Relaxed structures: VP4

In VP4, every V atom was replaced by Ti, Mo or W. Each began in the structure of VP4, and the atoms and the lattice relaxed within its symmetry.

VP4 (C2/m), relaxed in vdW-DF3-opt1 (Quantum ESPRESSO):
{"group": "C2/m", "cell": {"a": 10.002, "b": 3.168, "c": 5.159, "beta": 108.99}, "sites": [["P", "4i", 0.0643, 0.5, 0.7237], ["P", "4i", 0.2248, 0, 0.3364], ["V", "2a", 0, 0, 0]]}

VP4 (C2/m), relaxed in LDA (VASP):
{"group": "C2/m", "cell": {"a": 9.901, "b": 3.117, "c": 5.129, "beta": 109.01}, "sites": [["P", "4i", 0.0643, 0.5, 0.7232], ["P", "4i", 0.2245, 0, 0.3361], ["V", "2a", 0, 0, 0]]}

TiP4 (C2/m), relaxed in PBEsol (our DFT code):
{"group": "C2/m", "cell": {"a": 10.078, "b": 3.231, "c": 5.315, "beta": 108.23}, "sites": [["P", "4i", 0.0639, 0.5, 0.7152], ["P", "4i", 0.229, 0, 0.3448], ["Ti", "2a", 0, 0, 0]]}

TiP4 (C2/m), relaxed in vdW-DF3-opt1 (Quantum ESPRESSO):
{"group": "C2/m", "cell": {"a": 10.151, "b": 3.272, "c": 5.317, "beta": 108.27}, "sites": [["P", "4i", 0.0643, 0.5, 0.7168], ["P", "4i", 0.2294, 0, 0.3443], ["Ti", "2a", 0, 0, 0]]}

TiP4 (C2/m), relaxed in LDA (VASP):
{"group": "C2/m", "cell": {"a": 10.044, "b": 3.213, "c": 5.289, "beta": 108.32}, "sites": [["P", "4i", 0.0641, 0.5, 0.7161], ["P", "4i", 0.2288, 0, 0.3441], ["Ti", "2a", 0, 0, 0]]}

MoP4 (C2/m), relaxed in r2SCAN (our DFT code):
{"group": "C2/m", "cell": {"a": 10.062, "b": 3.298, "c": 5.2, "beta": 108.7}, "sites": [["Mo", "2a", 0, 0, 0], ["P", "4i", 0.0652, 0.5, 0.716], ["P", "4i", 0.2278, 0, 0.343]]}

MoP4 (C2/m), relaxed in PBEsol (our DFT code):
{"group": "C2/m", "cell": {"a": 10.012, "b": 3.239, "c": 5.209, "beta": 108.81}, "sites": [["Mo", "2a", 0, 0, 0], ["P", "4i", 0.0652, 0.5, 0.716], ["P", "4i", 0.2266, 0, 0.3415]]}

MoP4 (C2/m), relaxed in vdW-DF3-opt1 (Quantum ESPRESSO):
{"group": "C2/m", "cell": {"a": 10.078, "b": 3.269, "c": 5.224, "beta": 108.83}, "sites": [["Mo", "2a", 0, 0, 0], ["P", "4i", 0.0653, 0.5, 0.7168], ["P", "4i", 0.2268, 0, 0.3413]]}

MoP4 (C2/m), relaxed in LDA (VASP):
{"group": "C2/m", "cell": {"a": 9.983, "b": 3.228, "c": 5.19, "beta": 108.8}, "sites": [["Mo", "2a", 0, 0, 0], ["P", "4i", 0.0653, 0.5, 0.7162], ["P", "4i", 0.2265, 0, 0.3412]]}

WP4 (C2/m), relaxed in PBEsol (our DFT code):
{"group": "C2/m", "cell": {"a": 10.009, "b": 3.276, "c": 5.19, "beta": 108.76}, "sites": [["P", "4i", 0.065, 0.5, 0.7175], ["P", "4i", 0.2267, 0, 0.3418], ["W", "2a", 0, 0, 0]]}

WP4 (C2/m), relaxed in vdW-DF3-opt1 (Quantum ESPRESSO):
{"group": "C2/m", "cell": {"a": 10.068, "b": 3.306, "c": 5.203, "beta": 108.78}, "sites": [["P", "4i", 0.0651, 0.5, 0.7184], ["P", "4i", 0.2268, 0, 0.3416], ["W", "2a", 0, 0, 0]]}

WP4 (C2/m), relaxed in LDA (VASP):
{"group": "C2/m", "cell": {"a": 9.985, "b": 3.264, "c": 5.177, "beta": 108.74}, "sites": [["P", "4i", 0.0651, 0.5, 0.7173], ["P", "4i", 0.2267, 0, 0.3418], ["W", "2a", 0, 0, 0]]}

TiP4 (C2/m), held on the lattice of VP4, relaxed in r2SCAN (our DFT code):
{"group": "C2/m", "cell": {"a": 9.994, "b": 3.205, "c": 5.142, "beta": 108.84}, "sites": [["P", "4i", 0.0661, 0.5, 0.7177], ["P", "4i", 0.2297, 0, 0.3429], ["Ti", "2a", 0, 0, 0]]}

TiP4 (C2/m), held on the lattice of VP4, relaxed in PBEsol (our DFT code):
{"group": "C2/m", "cell": {"a": 9.936, "b": 3.129, "c": 5.15, "beta": 108.96}, "sites": [["P", "4i", 0.066, 0.5, 0.7176], ["P", "4i", 0.2277, 0, 0.3405], ["Ti", "2a", 0, 0, 0]]}

TiP4 (C2/m), held on the lattice of VP4, relaxed in vdW-DF3-opt1 (Quantum ESPRESSO):
{"group": "C2/m", "cell": {"a": 10.002, "b": 3.168, "c": 5.16, "beta": 109.0}, "sites": [["P", "4i", 0.0662, 0.5, 0.7187], ["P", "4i", 0.2282, 0, 0.3404], ["Ti", "2a", 0, 0, 0]]}

TiP4 (C2/m), held on the lattice of VP4, relaxed in LDA (VASP):
{"group": "C2/m", "cell": {"a": 9.901, "b": 3.117, "c": 5.129, "beta": 109.0}, "sites": [["P", "4i", 0.0662, 0.5, 0.7183], ["P", "4i", 0.2277, 0, 0.3401], ["Ti", "2a", 0, 0, 0]]}
